Relaxed structures from a DFT study of the midpoint of the slip by 1/3[1-100] on (0001) in a random hcp Ru0.833Pt0.167 alloy

They can include metastable forms and reference structures, such as a clean host or a free molecule. Learned potentials proposed many of the starting structures, and made any amorphous part.

The alloy (Pt12Ru60), relaxed in r2SCAN with the slip held at 50% of its length:
72
Lattice="8.1587 -4.7105 0 0 9.4209 0 0.6799 0.3925 13.0238" pbc="T T T"
Ru 4.092 0.816 1.045
Ru 5.479 -1.58 1.099
Ru 8.178 -1.583 1.098
Ru 1.346 0.798 1.09
Ru 6.803 0.801 1.089
Ru 2.719 3.126 1.109
Ru 5.455 3.134 1.059
Ru 8.128 3.148 1.096
Ru 1.326 5.473 1.093
Pt 4.08 5.488 1.073
Ru 6.817 5.508 1.067
Pt 2.68 7.85 1.071
Ru 8.157 -3.153 3.235
Pt 4.076 -0.786 3.215
Ru 6.853 -0.792 3.206
Ru 2.679 1.588 3.229
Pt 5.454 1.589 3.242
Ru 8.17 1.57 3.23
Ru 1.359 3.922 3.232
Ru 4.072 3.925 3.248
Ru 6.815 3.955 3.223
Ru 5.472 6.257 3.23
Ru 1.302 8.657 3.229
Ru 2.691 6.234 3.267
Ru 4.092 5.463 5.33
Pt 5.474 -1.568 5.411
Ru 8.19 -1.572 5.384
Ru 1.344 0.807 5.391
Ru 4.074 0.833 5.435
Ru 6.821 0.806 5.416
Ru 2.7 3.135 5.368
Ru 8.12 3.138 5.396
Ru 5.464 3.151 5.4
Ru 1.334 5.459 5.369
Ru 6.814 5.476 5.392
Pt 2.678 7.854 5.39
Ru 8.157 -3.135 7.512
Ru 6.817 -0.773 7.542
Ru 2.708 1.562 7.493
Ru 5.456 1.574 7.546
Ru 8.144 1.564 7.54
Ru 1.33 3.91 7.533
Pt 4.1 3.915 7.53
Ru 6.822 3.922 7.54
Ru 1.33 8.637 7.542
Ru 4.076 -0.769 7.572
Pt 2.712 6.275 7.597
Ru 5.462 6.281 7.553
Ru 5.459 -1.567 9.602
Ru 8.102 -1.565 9.62
Ru 4.111 0.775 9.62
Ru 6.796 0.787 9.617
Ru 6.791 5.506 9.627
Pt 1.323 0.753 9.686
Pt 2.708 3.148 9.729
Ru 5.498 3.121 9.693
Ru 8.123 3.104 9.656
Ru 1.31 5.496 9.716
Ru 2.74 7.886 9.729
Ru 4.157 5.537 9.755
Ru 6.123 -2.791 11.932
Pt 4.765 -0.391 11.916
Pt 7.544 -0.376 11.944
Ru 3.328 6.621 11.908
Ru 1.976 -0.376 11.977
Ru 0.702 1.952 12.011
Ru 3.401 1.991 12.036
Ru 6.126 2.025 11.979
Ru 4.76 4.268 11.96
Ru 7.494 4.315 12.002
Ru 0.673 6.71 12.025
Ru 2.078 4.309 12.051

The alloy (Pt12Ru60), relaxed in r2SCAN with the slip held at 50% of its length:
72
Lattice="8.1584 -4.7103 0 0 9.4205 0 -0.6799 -0.3925 13.0184" pbc="T T T"
Pt 4.699 -1.962 1.248
Pt 7.489 -1.979 1.229
Ru 0.694 0.378 1.214
Ru 7.452 2.767 1.202
Ru 0.739 5.103 1.21
Ru 2.014 7.45 1.225
Ru 3.402 0.435 1.268
Ru 6.082 0.456 1.252
Ru 2.096 2.756 1.266
Ru 4.752 2.758 1.293
Ru 6.099 5.03 1.285
Ru 3.409 5.076 1.276
Ru 7.46 -3.539 3.333
Ru 3.401 -1.175 3.405
Ru 6.094 -1.18 3.404
Ru 2.048 1.202 3.355
Ru 4.743 1.184 3.38
Pt 7.485 1.155 3.376
Ru 0.717 3.533 3.371
Ru 3.403 3.541 3.388
Ru 6.097 3.538 3.392
Ru 2.064 5.871 3.367
Ru 4.756 5.879 3.42
Pt 0.685 8.246 3.364
Ru 4.725 -1.971 5.51
Pt 7.48 -1.951 5.515
Pt 0.685 0.378 5.548
Ru 3.407 0.392 5.505
Ru 6.098 0.42 5.502
Ru 2.076 2.773 5.528
Ru 4.757 2.761 5.497
Ru 0.709 5.117 5.548
Ru 3.403 5.105 5.52
Ru 6.085 5.085 5.542
Ru 7.454 2.729 5.583
Ru 2.055 7.419 5.55
Ru 7.483 -3.561 7.735
Ru 3.361 -1.206 7.657
Pt 6.112 -1.187 7.708
Ru 2.021 1.177 7.657
Pt 4.748 1.218 7.665
Ru 7.512 1.194 7.685
Ru 0.706 3.548 7.687
Ru 3.407 3.573 7.667
Ru 6.13 3.559 7.697
Ru 2.049 5.873 7.693
Ru 4.738 5.867 7.689
Ru 0.681 8.224 7.714
Ru 4.734 -1.983 9.811
Ru 7.485 -1.966 9.834
Ru 0.67 0.369 9.835
Ru 7.476 2.741 9.813
Pt 2.041 2.751 9.83
Ru 0.681 5.113 9.831
Ru 3.403 5.119 9.824
Ru 6.12 5.103 9.821
Ru 2.03 7.427 9.841
Pt 3.402 0.364 9.862
Ru 6.143 0.428 9.864
Ru 4.791 2.787 9.875
Ru 7.533 -3.588 11.928
Ru 7.488 1.216 11.938
Ru 0.67 8.223 11.91
Ru 3.338 -1.165 11.988
Pt 6.14 -1.137 11.966
Ru 2.018 1.166 12.033
Ru 4.754 1.222 11.989
Ru 0.708 3.539 11.993
Ru 3.38 3.505 11.992
Ru 6.168 3.517 11.956
Ru 1.993 5.896 11.958
Pt 4.771 5.863 11.982

The alloy (Pt12Ru60), relaxed in r2SCAN with the slip held at 50% of its length:
72
Lattice="8.1584 -4.7103 0 0 9.4205 0 0 -0.785 13.024" pbc="T T T"
Ru 2.688 -1.565 1.021
Ru 5.424 3.136 1.045
Ru 1.378 5.535 1.047
Ru 0.003 7.84 1.029
Ru 6.821 -4.007 1.124
Ru 1.385 0.725 1.089
Ru 4.054 0.81 1.068
Ru 6.786 0.896 1.078
Ru 2.758 3.14 1.092
Ru 4.036 5.452 1.114
Pt 5.396 -1.542 1.174
Pt 0.041 3.137 1.169
Ru 8.107 -3.871 3.328
Pt 1.361 7.85 3.333
Ru 2.779 0.826 3.368
Ru 5.409 0.791 3.397
Ru 1.451 3.129 3.422
Ru 4.082 3.14 3.418
Ru 6.752 3.171 3.373
Pt -0.001 5.447 3.372
Ru 2.767 5.462 3.406
Ru 5.423 5.496 3.43
Ru 4.096 -1.603 3.453
Ru 6.726 -1.584 3.455
Ru 5.408 -2.371 5.53
Pt 1.365 -0.004 5.527
Ru 4.08 -0.002 5.502
Ru 6.773 0.028 5.501
Pt 0.001 2.37 5.518
Ru 2.761 2.363 5.526
Ru 5.449 2.37 5.481
Ru 4.081 4.712 5.529
Ru 6.783 4.689 5.518
Ru 2.709 7.029 5.535
Ru 8.137 2.35 5.567
Ru 1.387 4.723 5.551
Ru 4.035 -1.597 7.649
Ru 4.087 3.173 7.643
Pt 6.798 -1.572 7.711
Ru 0.011 0.756 7.734
Ru 2.69 0.78 7.66
Pt 5.423 0.822 7.66
Ru 1.388 3.159 7.67
Ru 6.815 3.163 7.672
Ru 0.035 5.518 7.662
Ru 2.727 5.487 7.676
Ru 5.427 5.466 7.659
Ru 1.356 7.836 7.7
Ru 5.412 -2.389 9.802
Ru 1.329 -0.028 9.847
Pt 4.08 -0.027 9.848
Ru 0.008 2.339 9.835
Pt 2.72 2.374 9.823
Ru 1.356 4.734 9.832
Ru 4.09 4.731 9.805
Ru 6.806 4.709 9.809
Ru 2.7 7.035 9.83
Ru 0.007 7.053 9.83
Ru 6.836 0.042 9.855
Ru 5.473 2.392 9.859
Ru 4.037 -1.569 11.988
Pt 6.806 -1.54 11.964
Ru 0.02 0.753 11.985
Ru 2.701 0.793 12.036
Ru 5.433 0.811 11.993
Ru 1.388 3.147 11.997
Ru 4.069 3.131 11.999
Ru 6.817 3.131 11.984
Ru 0.016 5.519 11.966
Ru 2.718 5.49 11.986
Pt 5.442 5.458 11.979
Ru 1.355 7.842 11.963

The alloy (Pt12Ru60), relaxed in r2SCAN with the slip held at 50% of its length:
72
Lattice="8.1584 -4.7103 0 0 9.4205 0 0.6799 -0.3925 13.021" pbc="T T T"
Pt 8.186 -1.567 1.125
Ru 1.374 0.763 1.086
Ru 4.06 0.797 1.115
Ru 6.779 0.82 1.105
Ru 2.741 3.148 1.115
Ru 5.442 3.138 1.089
Ru 8.158 3.152 1.067
Ru 1.373 5.514 1.091
Ru 4.07 5.468 1.117
Ru 6.8 5.469 1.113
Ru 2.696 7.835 1.088
Pt 5.408 -1.557 1.158
Ru 8.119 -3.18 3.215
Pt 1.351 -0.771 3.24
Ru 2.737 1.615 3.193
Ru 5.396 1.592 3.216
Pt 8.124 1.567 3.25
Ru 4.086 3.902 3.2
Ru 1.429 3.958 3.234
Ru 6.746 3.953 3.218
Ru 2.758 6.25 3.226
Ru 5.431 6.244 3.245
Ru 4.111 -0.784 3.305
Ru 6.823 -0.801 3.317
Ru 6.033 -1.996 5.521
Pt 2.072 0.375 5.526
Ru 4.769 0.38 5.539
Ru 7.463 0.458 5.516
Pt 0.675 2.758 5.481
Ru 6.133 2.793 5.528
Ru 2.064 5.117 5.547
Ru 4.755 5.105 5.546
Ru 7.447 5.079 5.532
Ru 3.442 2.778 5.551
Ru 0.689 7.414 5.605
Ru 3.393 7.417 5.567
Ru 3.381 1.182 7.639
Ru 4.762 3.556 7.645
Ru 6.113 5.869 7.648
Ru 4.721 -1.201 7.652
Pt 7.467 -1.18 7.685
Ru 0.684 1.157 7.718
Pt 6.108 1.216 7.669
Ru 2.058 3.545 7.659
Ru 7.498 3.555 7.664
Ru 0.714 5.893 7.664
Ru 3.403 5.88 7.683
Ru 2.041 8.228 7.698
Ru 7.488 -4.32 9.788
Ru 6.093 -1.996 9.788
Ru 2.013 0.363 9.823
Pt 4.762 0.365 9.849
Ru 7.513 0.438 9.844
Ru 0.685 2.729 9.822
Pt 3.402 2.763 9.817
Ru 6.158 2.791 9.846
Ru 2.036 5.128 9.818
Ru 4.763 5.119 9.783
Ru 0.682 7.446 9.81
Ru 3.38 7.429 9.817
Pt 7.484 -1.147 11.93
Ru 4.698 -1.178 11.991
Ru 0.717 1.142 11.964
Ru 3.389 1.181 12.031
Ru 6.112 1.209 12.009
Ru 2.075 3.548 11.976
Ru 4.761 3.513 12.01
Ru 7.501 3.521 11.977
Ru 0.698 5.916 11.977
Ru 3.378 5.886 11.991
Pt 6.112 5.857 11.957
Ru 2.037 8.23 11.972

The alloy (Pt12Ru60), relaxed in r2SCAN with the slip held at 50% of its length:
72
Lattice="8.1584 -4.7103 0 0 9.4205 0 -0.6799 0.3925 13.0232" pbc="T T T"
Ru -0.006 7.856 1.038
Pt 5.402 -1.564 1.138
Ru 1.367 0.765 1.084
Ru 4.062 0.808 1.101
Ru 6.786 0.841 1.101
Pt 0.03 3.135 1.116
Ru 2.75 3.149 1.104
Ru 5.436 3.153 1.106
Ru 1.378 5.505 1.068
Ru 4.066 5.462 1.131
Ru 6.806 5.454 1.119
Ru 2.692 7.834 1.066
Ru -0.026 1.565 3.231
Ru 2.729 1.597 3.227
Ru 5.421 1.585 3.226
Ru 4.082 3.924 3.249
Ru 2.744 6.259 3.232
Pt 1.363 8.63 3.242
Ru 4.076 -0.784 3.275
Ru 6.786 -0.789 3.283
Ru 1.397 3.916 3.278
Ru 6.785 3.943 3.262
Pt -0.001 6.265 3.263
Ru 5.439 6.275 3.278
Ru 4.101 0.793 5.314
Ru 5.444 3.144 5.324
Ru 5.391 -1.565 5.353
Pt 1.397 0.763 5.44
Ru 6.755 0.812 5.373
Pt -0.005 3.148 5.425
Ru 2.776 3.171 5.375
Ru 1.395 5.521 5.4
Ru 4.07 5.483 5.354
Ru 6.735 5.478 5.383
Ru -0.043 7.844 5.444
Ru 2.759 7.796 5.386
Ru 3.348 -0.448 7.649
Pt 4.741 2.017 7.617
Ru 7.49 -2.8 7.723
Pt 6.124 -0.391 7.652
Ru 1.986 1.959 7.687
Ru 7.541 1.974 7.684
Ru 0.725 4.333 7.706
Ru 6.151 4.343 7.697
Ru 3.4 4.381 7.681
Ru 4.747 6.634 7.678
Ru 2.041 6.677 7.727
Ru 0.658 9.022 7.732
Ru 4.738 -1.201 9.765
Ru 7.478 -1.191 9.813
Ru 0.658 1.157 9.831
Pt 3.414 1.154 9.823
Ru 6.152 1.215 9.832
Pt 2.048 3.543 9.822
Ru 7.475 3.517 9.809
Ru 4.791 3.559 9.84
Ru 0.667 5.902 9.819
Ru 3.404 5.907 9.801
Ru 6.122 5.883 9.781
Ru 2.027 8.23 9.818
Ru 7.507 -2.782 11.939
Pt 6.123 -0.359 11.925
Ru 3.344 -0.387 11.983
Ru 2.033 1.962 12.025
Ru 4.756 1.99 11.99
Ru 7.497 1.985 11.972
Ru 0.713 4.331 11.976
Ru 3.399 4.301 11.99
Ru 6.138 4.305 11.964
Pt 4.756 6.642 11.957
Ru 2.021 6.67 11.955
Ru 0.676 9.02 11.95

The alloy (Pt12Ru60), relaxed in r2SCAN with the slip held at 50% of its length:
72
Lattice="8.1584 -4.7103 0 0 9.4205 0 0 0.785 13.0223" pbc="T T T"
Ru 8.154 3.146 1.039
Ru 2.699 7.839 1.044
Pt 5.397 -1.563 1.136
Ru 1.372 0.769 1.07
Ru 4.064 0.806 1.096
Ru 6.774 0.841 1.078
Pt 0.022 3.144 1.113
Ru 2.753 3.143 1.088
Ru 5.435 3.141 1.08
Ru 1.384 5.509 1.06
Ru 4.065 5.459 1.11
Ru 6.808 5.453 1.107
Ru 8.132 -3.147 3.215
Pt 8.157 1.547 3.241
Ru 2.747 1.601 3.223
Ru 5.417 1.585 3.241
Ru 6.764 3.938 3.249
Ru 2.75 6.259 3.25
Pt 1.368 8.629 3.218
Ru 4.077 -0.784 3.289
Ru 6.769 -0.78 3.273
Ru 1.416 3.924 3.252
Ru 4.079 3.926 3.253
Ru 5.435 6.265 3.279
Ru 5.408 -1.574 5.381
Pt 1.374 0.779 5.403
Ru 4.083 0.783 5.373
Ru 6.778 0.818 5.376
Ru 2.761 3.148 5.408
Pt -0.001 3.154 5.388
Ru 5.436 3.151 5.379
Ru 1.377 5.504 5.413
Ru 4.081 5.493 5.396
Ru 6.776 5.479 5.384
Ru 2.718 7.814 5.419
Ru 8.143 3.129 5.454
Ru 4.033 -0.814 7.52
Ru 2.692 1.562 7.528
Pt 5.432 1.582 7.531
Ru 1.414 3.937 7.519
Ru 4.082 3.966 7.489
Ru 6.807 3.961 7.513
Ru 0.056 6.307 7.524
Ru 2.728 6.276 7.515
Ru 5.428 6.252 7.498
Ru 1.358 8.64 7.54
Ru 8.139 -3.171 7.58
Pt 6.782 -0.797 7.577
Ru 6.837 -3.157 9.818
Ru 5.376 -0.841 9.799
Ru 1.312 1.518 9.83
Pt 4.072 1.579 9.824
Ru 6.848 1.624 9.823
Ru 0.042 3.916 9.822
Ru 8.149 3.907 9.85
Pt 2.716 3.964 9.803
Ru 4.071 6.292 9.817
Ru 2.71 -0.816 9.858
Ru 5.49 3.944 9.852
Ru 1.354 6.322 9.859
Pt 6.8 0.03 11.902
Ru 0.036 2.336 11.932
Pt 5.437 -2.387 11.959
Ru 1.354 -0.006 11.952
Ru 4.036 0.014 11.958
Ru 2.707 2.351 12.013
Ru 5.433 2.381 11.987
Ru 1.382 4.719 11.966
Ru 4.087 4.69 11.978
Ru 6.81 4.697 11.958
Ru 0.011 7.086 11.963
Ru 2.712 7.056 11.973

The alloy (Pt12Ru60), relaxed in r2SCAN with the slip held at 50% of its length:
72
Lattice="8.1584 -4.7103 0 0 9.4205 0 0.6799 0.3925 13.0241" pbc="T T T"
Ru 8.149 3.147 1.033
Pt 5.398 -1.574 1.116
Pt 8.178 -1.567 1.104
Ru 1.371 0.773 1.069
Ru 4.075 0.794 1.095
Ru 6.781 0.833 1.077
Ru 2.753 3.153 1.095
Ru 5.434 3.153 1.072
Ru 1.372 5.509 1.066
Ru 4.073 5.461 1.1
Ru 6.797 5.461 1.086
Ru 2.705 7.836 1.051
Ru 8.13 -3.152 3.207
Pt 8.156 1.549 3.236
Ru 2.745 1.6 3.209
Ru 5.414 1.59 3.221
Ru 1.414 3.924 3.243
Ru 4.08 3.925 3.231
Ru 6.767 3.947 3.225
Ru 2.754 6.257 3.23
Pt 1.37 8.631 3.213
Ru 4.08 -0.786 3.279
Ru 6.764 -0.785 3.268
Ru 5.435 6.266 3.264
Ru 5.4 -1.579 5.375
Pt 8.161 -1.552 5.367
Pt 1.37 0.772 5.398
Ru 4.088 0.789 5.359
Ru 6.767 0.82 5.363
Ru 5.436 3.15 5.358
Ru 8.139 3.129 5.444
Ru 2.76 3.163 5.404
Ru 1.393 5.51 5.417
Ru 4.081 5.487 5.405
Ru 6.766 5.475 5.392
Ru 2.731 7.805 5.415
Ru 4.044 -0.807 7.524
Ru 2.695 1.57 7.526
Pt 5.424 1.614 7.54
Ru 8.179 1.58 7.54
Ru 6.809 3.941 7.535
Ru 4.094 3.95 7.543
Ru 5.414 6.263 7.522
Ru 8.166 -3.162 7.572
Pt 6.79 -0.785 7.565
Ru 1.384 3.938 7.551
Ru 2.734 6.267 7.551
Ru 1.374 8.621 7.551
Ru 5.416 -1.608 9.646
Ru 8.194 3.119 9.626
Ru 1.352 5.538 9.645
Ru 6.787 5.502 9.601
Ru 8.169 -1.617 9.667
Pt 4.064 0.738 9.719
Ru 1.295 0.754 9.668
Ru 6.819 0.838 9.703
Pt 2.715 3.154 9.7
Ru 5.508 3.205 9.716
Ru 4.106 5.528 9.68
Ru 2.708 7.812 9.664
Pt 6.128 -2.784 11.92
Pt 7.5 -0.34 11.902
Ru 2.032 -0.398 11.992
Ru 4.695 -0.362 12.001
Ru 0.734 1.912 11.957
Ru 6.09 1.978 11.995
Ru 2.088 4.333 12.01
Ru 4.726 4.286 11.985
Ru 7.5 4.279 11.956
Ru 0.696 6.712 11.992
Ru 3.358 6.658 11.995
Ru 3.415 1.983 12.054
